Relaxed surfaces of NaLiSnCdS4 (P2/m)

Miller indices refer to the conventional cell with roughly a = 6.6 Å, b = 3.8 Å, c = 13.4 Å, beta = 109.0°. A slab's termination, or an adsorbate's site, needn't be the most stable one. Unless it was free, the lattice is the bulk crystal's, which may come from another functional.

A (112) slab (8 Cd, 8 Li, 8 Na, 32 S and 8 Sn atoms), relaxed in r2SCAN+rVV10 with the first 32 atoms held:
64
Lattice="7.4916 0 0 -0.0059 15.0751 0 0 0 23.0897" pbc="T T F"
S 2.665 10.347 10.134
Sn 0.914 12.109 10.135
Cd 4.662 12.094 10.125
S 2.733 13.949 10.066
S 6.637 13.855 10.111
Na 0.923 0.918 10.217
Na 4.669 0.918 10.217
S 2.728 6.677 10.244
Li 0.92 8.455 10.217
Li 4.666 8.455 10.217
S 6.604 10.234 10.19
S 2.695 3.056 10.323
Sn 0.926 4.801 10.299
Cd 4.67 4.817 10.309
S 6.667 6.564 10.3
S 6.599 2.962 10.368
S 0.886 12.113 12.721
S 4.758 8.398 12.846
S 0.819 8.511 12.789
Cd 2.815 10.258 12.78
Sn 6.56 10.274 12.79
S 4.791 12.019 12.767
S 0.881 4.841 12.9
Li 2.82 6.62 12.873
Li 6.566 6.62 12.873
Na 2.817 14.157 12.873
Na 6.563 14.157 12.873
S 4.753 1.127 13.024
S 0.849 1.22 12.978
Cd 2.824 2.981 12.965
Sn 6.571 2.966 12.955
S 4.821 4.728 12.956
S 1.056 0.467 6.932
S 1.12 8.225 7.016
S 4.437 12.288 7.187
S 4.567 4.994 7.336
S 4.665 0.742 7.421
Na 2.806 2.752 7.371
Na 6.547 2.754 7.397
Cd 6.522 13.956 7.481
Cd 6.568 6.7 7.648
Li 2.821 10.28 7.563
S 0.885 12.022 7.597
Sn 2.87 14.093 7.568
S 0.967 4.792 7.739
Sn 2.889 6.733 7.742
S 4.65 8.51 7.685
Li 6.84 10.014 7.651
Sn 4.596 8.342 15.348
Li 0.646 5.062 15.438
S 2.836 6.565 15.404
Cd 0.918 8.375 15.442
S 6.519 10.283 15.35
Sn 4.615 0.982 15.522
S 6.601 3.053 15.492
Li 4.665 4.795 15.527
Cd 0.964 1.12 15.608
Na 0.939 12.322 15.693
Na 4.68 12.323 15.719
S 2.821 14.333 15.668
S 2.919 10.081 15.754
S 3.049 2.787 15.902
S 6.365 6.851 16.074
S 6.43 14.608 16.158

A (001) slab (4 Cd, 4 Li, 4 Na, 16 S and 4 Sn atoms), relaxed in r2SCAN+rVV10:
32
Lattice="6.5033 0 0 0 7.4382 0 0 0 27.2208" pbc="T T F"
Li 2.184 1.813 7.74
Li 5.266 3.785 7.913
S 0.041 1.901 8.729
S 3.095 3.714 8.731
S 0.054 5.558 8.781
S 3.064 7.41 8.826
Cd 4.277 1.837 10.277
Sn 1.035 3.738 10.274
Cd 4.338 5.594 10.271
Sn 1.061 7.416 10.286
S 5.533 0.012 11.743
S 5.484 3.705 11.748
S 2.073 1.883 11.779
S 2.115 5.559 11.777
Na 3.241 0.001 13.606
Na 6.5 1.858 13.623
Na 3.262 3.72 13.615
Na 0.004 5.578 13.598
S 4.388 1.84 15.444
S 4.43 5.602 15.442
S 0.971 3.731 15.478
S 1.019 7.424 15.473
Sn 5.469 0.019 16.947
Sn 5.442 3.697 16.935
Cd 2.227 5.557 16.944
Cd 2.166 1.874 16.95
S 6.449 1.839 18.44
S 3.439 3.691 18.395
S 6.462 5.62 18.492
S 3.409 7.433 18.49
Li 1.238 0.066 19.307
Li 4.32 5.532 19.481

A (112) slab (12 Cd, 12 Li, 12 Na, 48 S and 12 Sn atoms), relaxed in r2SCAN+rVV10 with the first 32 atoms held:
96
Lattice="7.4916 0 0 -0.0059 15.0751 0 0 0 28.4011" pbc="T T F"
S 0.886 12.113 12.721
S 4.758 8.398 12.846
S 0.819 8.511 12.789
Cd 2.815 10.258 12.78
Sn 6.56 10.274 12.79
S 4.791 12.019 12.767
S 0.881 4.841 12.9
Li 2.82 6.62 12.873
Li 6.566 6.62 12.873
Na 2.817 14.157 12.873
Na 6.563 14.157 12.873
S 4.753 1.127 13.024
S 0.849 1.22 12.978
Cd 2.824 2.981 12.965
Sn 6.571 2.966 12.955
S 4.821 4.728 12.956
S 6.464 6.676 15.445
Cd 0.969 8.422 15.436
Sn 4.713 8.438 15.446
S 2.945 10.183 15.423
S 6.532 10.277 15.377
Li 0.973 4.784 15.528
Li 4.719 4.784 15.528
S 2.912 6.563 15.502
Na 0.97 12.321 15.528
Na 4.716 12.321 15.528
Cd 0.978 1.146 15.621
Sn 4.725 1.13 15.611
S 2.974 2.892 15.612
S 6.527 3.005 15.555
S 6.488 14.46 15.634
S 2.901 14.366 15.68
S 1.049 0.488 6.934
S 1.132 8.214 6.887
S 4.399 12.303 7.161
S 4.672 0.757 7.349
Na 2.814 2.774 7.29
Na 6.534 2.788 7.328
S 4.564 5.018 7.266
Li 2.796 10.28 7.506
S 0.838 12.027 7.539
Cd 6.507 13.963 7.457
S 0.967 4.794 7.648
Cd 6.579 6.717 7.582
S 4.654 8.531 7.581
Li 6.903 9.958 7.637
Sn 2.876 14.134 7.569
Sn 2.89 6.758 7.7
Na 0.907 0.931 10.045
Cd 4.652 12.071 10.009
Na 4.681 0.935 10.141
Li 4.672 8.505 10.057
S 2.665 10.333 10.069
Sn 0.876 12.099 10.05
S 6.587 13.873 10.093
S 2.717 13.971 10.068
S 2.743 3.046 10.228
Sn 0.917 4.755 10.188
Cd 4.693 4.791 10.188
S 6.659 6.556 10.226
S 2.729 6.675 10.203
S 6.585 10.218 10.171
S 6.594 2.948 10.301
Li 0.917 8.435 10.32
Li 2.876 2.969 18.081
S 4.691 8.456 18.1
S 4.699 1.185 18.23
S 1.064 4.729 18.198
S 4.625 4.848 18.175
Sn 2.876 6.649 18.213
Cd 6.592 6.613 18.213
S 1.05 8.358 18.173
S 1.128 1.071 18.332
Li 6.613 2.899 18.344
Na 6.603 10.468 18.26
S 1.07 12.507 18.333
S 4.692 12.605 18.308
Na 2.886 10.472 18.356
Sn 2.911 14.38 18.351
Cd 6.627 14.408 18.392
Sn 0.903 4.646 20.702
Li 4.381 1.446 20.764
S 6.631 2.873 20.82
Cd 4.706 4.686 20.819
S 2.826 6.609 20.753
Sn 0.911 12.345 20.833
Li 0.997 1.123 20.895
Cd 4.772 12.516 20.944
S 2.949 14.452 20.862
S 6.72 6.385 21.135
Na 0.979 8.63 21.111
Na 4.751 8.615 21.074
S 6.613 10.647 21.052
S 6.88 14.176 21.241
S 2.661 3.189 21.514
S 2.744 10.915 21.467
